Relaxed crystal structures

BaMg2Al2TiSi2O12 (C2), relaxed in r2SCAN:
{"group": "C2", "cell": {"a": 5.33, "b": 9.254, "c": 10.031, "beta": 100.28}, "sites": [["Ba", "2a", 0, 0.0019, 0], ["Mg", "2b", 0, 0.5034, 0.5], ["Mg", "2b", 0, 0.1683, 0.5], ["Ti", "2b", 0, 0.8635, 0.5], ["Si", "4c", 0.5707, 0.1672, 0.219], ["Al", "4c", 0.5767, 0.8328, 0.2228], ["O", "4c", 0.8194, 0.2212, 0.1596], ["O", "4c", 0.8343, 0.7709, 0.1527], ["O", "4c", 0.5022, 0.0058, 0.1586], ["O", "4c", 0.6196, 0.1702, 0.3841], ["O", "4c", 0.6463, 0.8314, 0.3982], ["O", "4c", 0.1245, 0.9934, 0.3972]]}

KMgAl3TiSi2O12 (C2), relaxed in r2SCAN:
{"group": "C2", "cell": {"a": 5.272, "b": 9.148, "c": 10.147, "beta": 98.76}, "sites": [["K", "2a", 0, 0.0029, 0], ["Al", "2b", 0, 0.502, 0.5], ["Mg", "2b", 0, 0.1703, 0.5], ["Ti", "2b", 0, 0.8598, 0.5], ["Si", "4c", 0.565, 0.1652, 0.2227], ["Al", "4c", 0.5703, 0.8348, 0.2224], ["O", "4c", 0.8368, 0.2049, 0.1792], ["O", "4c", 0.8539, 0.7862, 0.1692], ["O", "4c", 0.4731, 0.0067, 0.1672], ["O", "4c", 0.6041, 0.1629, 0.392], ["O", "4c", 0.6355, 0.8437, 0.4008], ["O", "4c", 0.1588, 0.995, 0.4114]]}

NaMgAl3TiSi2O12 (C2), relaxed in r2SCAN:
{"group": "C2", "cell": {"a": 5.207, "b": 9.025, "c": 9.676, "beta": 99.81}, "sites": [["Na", "2a", 0, -0.0008, 0], ["Al", "2b", 0, 0.5017, 0.5], ["Mg", "2b", 0, 0.17, 0.5], ["Ti", "2b", 0, 0.8582, 0.5], ["Si", "4c", 0.5537, 0.1652, 0.2069], ["Al", "4c", 0.558, 0.8342, 0.206], ["O", "4c", 0.8337, 0.1933, 0.1618], ["O", "4c", 0.8529, 0.7969, 0.1525], ["O", "4c", 0.4364, 0.007, 0.151], ["O", "4c", 0.6003, 0.1636, 0.3852], ["O", "4c", 0.6301, 0.8431, 0.3938], ["O", "4c", 0.156, 0.9951, 0.4066]]}

LiMgAl3TiSi2O12 (P21), relaxed in r2SCAN:
{"group": "P2_1", "cell": {"a": 5.233, "b": 9.044, "c": 9.593, "beta": 109.91}, "sites": [["Li", "2a", 0.6565, 0.005, 0.0863], ["Al", "2a", 0.7499, 0.5014, 0.5009], ["Mg", "2a", 0.7514, 0.171, 0.5018], ["Ti", "2a", 0.7494, 0.859, 0.5006], ["Si", "2a", 0.2047, 0.165, 0.1931], ["Si", "2a", 0.7121, 0.6666, 0.1929], ["Al", "2a", 0.2122, 0.833, 0.1858], ["Al", "2a", 0.707, 0.3361, 0.1882], ["O", "2a", 0.4767, 0.1887, 0.1513], ["O", "2a", 0.9772, 0.6948, 0.1513], ["O", "2a", 0.502, 0.8045, 0.1378], ["O", "2a", 0.9823, 0.2924, 0.1359], ["O", "2a", 0.0663, 0.0064, 0.1368], ["O", "2a", 0.5721, 0.5102, 0.1271], ["O", "2a", 0.3124, 0.164, 0.3812], ["O", "2a", 0.81, 0.662, 0.38], ["O", "2a", 0.3476, 0.8441, 0.3868], ["O", "2a", 0.8418, 0.3452, 0.3878], ["O", "2a", 0.8731, 0.9953, 0.3998], ["O", "2a", 0.3733, 0.4949, 0.4013]]}

LiMg2Al2NbSi2O12 (P21), relaxed in r2SCAN:
{"group": "P2_1", "cell": {"a": 5.381, "b": 9.23, "c": 9.574, "beta": 111.59}, "sites": [["Li", "2a", 0.663, 0.0051, 0.0948], ["Mg", "2a", 0.752, 0.5043, 0.5031], ["Mg", "2a", 0.75, 0.1723, 0.5005], ["Nb", "2a", 0.7482, 0.8582, 0.4987], ["Si", "2a", 0.2077, 0.1661, 0.1876], ["Si", "2a", 0.7151, 0.6673, 0.1877], ["Al", "2a", 0.2103, 0.8297, 0.1754], ["Al", "2a", 0.7069, 0.3334, 0.1803], ["O", "2a", 0.4692, 0.1943, 0.1452], ["O", "2a", 0.9649, 0.702, 0.142], ["O", "2a", 0.4951, 0.798, 0.1312], ["O", "2a", 0.9719, 0.284, 0.1275], ["O", "2a", 0.0832, 0.0057, 0.1384], ["O", "2a", 0.5871, 0.5094, 0.1257], ["O", "2a", 0.3247, 0.1735, 0.3768], ["O", "2a", 0.8256, 0.6689, 0.3762], ["O", "2a", 0.3565, 0.8307, 0.3813], ["O", "2a", 0.8528, 0.3346, 0.384], ["O", "2a", 0.8402, 0.9951, 0.3853], ["O", "2a", 0.3448, 0.4954, 0.3923]]}

Li2Al2TiSi3O12 (P21), relaxed in r2SCAN:
{"group": "P2_1", "cell": {"a": 5.181, "b": 8.966, "c": 9.764, "beta": 108.97}, "sites": [["Li", "2a", 0.6496, 0.01, 0.0787], ["Al", "2a", 0.7501, 0.4925, 0.5007], ["Li", "2a", 0.7386, 0.1554, 0.4907], ["Ti", "2a", 0.7622, 0.8499, 0.5029], ["Si", "2a", 0.2164, 0.1548, 0.2027], ["Si", "2a", 0.7048, 0.6578, 0.204], ["Si", "2a", 0.2126, 0.8263, 0.206], ["Al", "2a", 0.7167, 0.3262, 0.1972], ["O", "2a", 0.4784, 0.181, 0.1507], ["O", "2a", 0.9628, 0.7101, 0.1559], ["O", "2a", 0.4648, 0.7859, 0.1456], ["O", "2a", 0.9785, 0.2717, 0.1358], ["O", "2a", 0.0891, -0.0114, 0.1423], ["O", "2a", 0.5885, 0.5016, 0.1268], ["O", "2a", 0.3074, 0.1521, 0.3806], ["O", "2a", 0.7978, 0.6525, 0.3802], ["O", "2a", 0.3411, 0.8363, 0.3813], ["O", "2a", 0.8448, 0.3408, 0.3874], ["O", "2a", 0.8754, 0.9803, 0.3951], ["O", "2a", 0.3776, 0.4791, 0.4028]]}

NaLiAl2TiSi3O12 (P21), relaxed in r2SCAN:
{"group": "P2_1", "cell": {"a": 5.166, "b": 8.915, "c": 9.752, "beta": 99.57}, "sites": [["Na", "2a", 0.7608, 0.0043, -0.0019], ["Al", "2a", 0.7491, 0.5107, 0.4997], ["Li", "2a", 0.7591, 0.1734, 0.5105], ["Ti", "2a", 0.739, 0.8677, 0.4961], ["Si", "2a", 0.2899, 0.1737, 0.2159], ["Si", "2a", 0.8103, 0.6726, 0.2113], ["Al", "2a", 0.3127, 0.8399, 0.2084], ["Si", "2a", 0.7984, 0.3442, 0.2192], ["O", "2a", 0.5656, 0.2246, 0.1669], ["O", "2a", 0.085, 0.6988, 0.1579], ["O", "2a", 0.6007, 0.7974, 0.1456], ["O", "2a", 1.0622, 0.2976, 0.1569], ["O", "2a", 0.1992, 0.0158, 0.1459], ["O", "2a", 0.6992, 0.506, 0.1548], ["O", "2a", 0.3341, 0.1725, 0.3853], ["O", "2a", 0.8431, 0.6704, 0.3822], ["O", "2a", 0.3815, 0.856, 0.3908], ["O", "2a", 0.874, 0.3531, 0.3869], ["O", "2a", 0.9099, 0.9983, 0.406], ["O", "2a", 0.4077, 0.4992, 0.4021]]}

LiAgAl2TiSi3O12 (P21), relaxed in r2SCAN:
{"group": "P2_1", "cell": {"a": 5.183, "b": 8.94, "c": 9.73, "beta": 98.29}, "sites": [["Ag", "2a", 0.7637, 0.0065, 0.0055], ["Al", "2a", 0.7492, 0.5105, 0.4999], ["Li", "2a", 0.7584, 0.1733, 0.5104], ["Ti", "2a", 0.7394, 0.8678, 0.4959], ["Si", "2a", 0.3003, 0.174, 0.2169], ["Si", "2a", 0.8244, 0.6721, 0.2116], ["Al", "2a", 0.3271, 0.8396, 0.2084], ["Si", "2a", 0.8083, 0.3443, 0.2202], ["O", "2a", 0.575, 0.2277, 0.1682], ["O", "2a", 0.1008, 0.6994, 0.158], ["O", "2a", 0.6176, 0.7968, 0.1459], ["O", "2a", 0.0713, 0.294, 0.1582], ["O", "2a", 0.2201, 0.0155, 0.1468], ["O", "2a", 0.7185, 0.5063, 0.1559], ["O", "2a", 0.3377, 0.1725, 0.3862], ["O", "2a", 0.8489, 0.6706, 0.3821], ["O", "2a", 0.3873, 0.8558, 0.3906], ["O", "2a", 0.8778, 0.3534, 0.3878], ["O", "2a", 0.9143, 0.9981, 0.4061], ["O", "2a", 0.4122, 0.499, 0.4028]]}

Li2Al2TiSi3O12 (P21), relaxed in r2SCAN:
{"group": "P2_1", "cell": {"a": 7.655, "b": 9.309, "c": 7.662, "beta": 90.07}, "sites": [["Li", "2a", 0.1779, 0.5, 0.0744], ["Li", "2a", 0.4143, 0.7628, 0.6708], ["Si", "2a", 0.1461, 0.2426, 0.3463], ["Si", "2a", 0.1461, 0.4928, 0.6381], ["Ti", "2a", 0.3283, 0.7572, 0.1174], ["Si", "2a", 0.3912, 0.0095, 0.8273], ["Al", "2a", 0.4463, 0.0183, 0.414], ["Al", "2a", 0.1031, 0.2554, 0.9329], ["O", "2a", 0.1168, 0.3695, 0.4899], ["O", "2a", -0.0062, 0.6139, 0.6192], ["O", "2a", 0.4201, 0.5739, 0.111], ["O", "2a", 0.3719, 0.8484, 0.9112], ["O", "2a", 0.1191, 0.3102, 0.1528], ["O", "2a", 0.3341, 0.571, 0.6117], ["O", "2a", 0.1072, 0.6973, 0.1167], ["O", "2a", 0.3981, 0.9671, 0.6244], ["O", "2a", 0.3438, 0.1804, 0.3613], ["O", "2a", 0.1399, 0.4217, 0.8316], ["O", "2a", 0.393, 0.8678, 0.2909], ["O", "2a", 0.2417, 0.1171, 0.8832]]}

Li2Al2TiSi3O12 (P1), relaxed in r2SCAN:
{"group": "P1", "cell": {"a": 6.426, "b": 6.475, "c": 5.332, "alpha": 105.26, "beta": 105.83, "gamma": 81.89}, "sites": [["Li", "1a", 0.728, 0.272, 0.25], ["Li", "1a", 0.2775, 0.7045, 0.7299], ["Ti", "1a", 0.1054, 0.9037, 0.2433], ["Al", "1a", 0.9046, 0.0966, 0.7424], ["Al", "1a", 0.2111, 0.3729, 0.2492], ["Si", "1a", 0.629, 0.7987, 0.2371], ["Si", "1a", 0.8032, 0.612, 0.7303], ["Si", "1a", 0.3974, 0.2026, 0.7589], ["O", "1a", 0.0168, 0.1806, 0.1141], ["O", "1a", 0.81, 0.9762, 0.3554], ["O", "1a", 0.9805, 0.7962, 0.8337], ["O", "1a", 0.1985, 0.0326, 0.6407], ["O", "1a", 0.1028, 0.6389, 0.2784], ["O", "1a", 0.3811, 0.9, 0.1983], ["O", "1a", 0.8925, 0.3667, 0.6902], ["O", "1a", 0.6311, 0.0802, 0.7593], ["O", "1a", 0.4059, 0.3173, 0.0684], ["O", "1a", 0.6699, 0.6302, 0.4264], ["O", "1a", 0.6397, 0.6721, 0.9321], ["O", "1a", 0.3344, 0.3821, 0.5842]]}
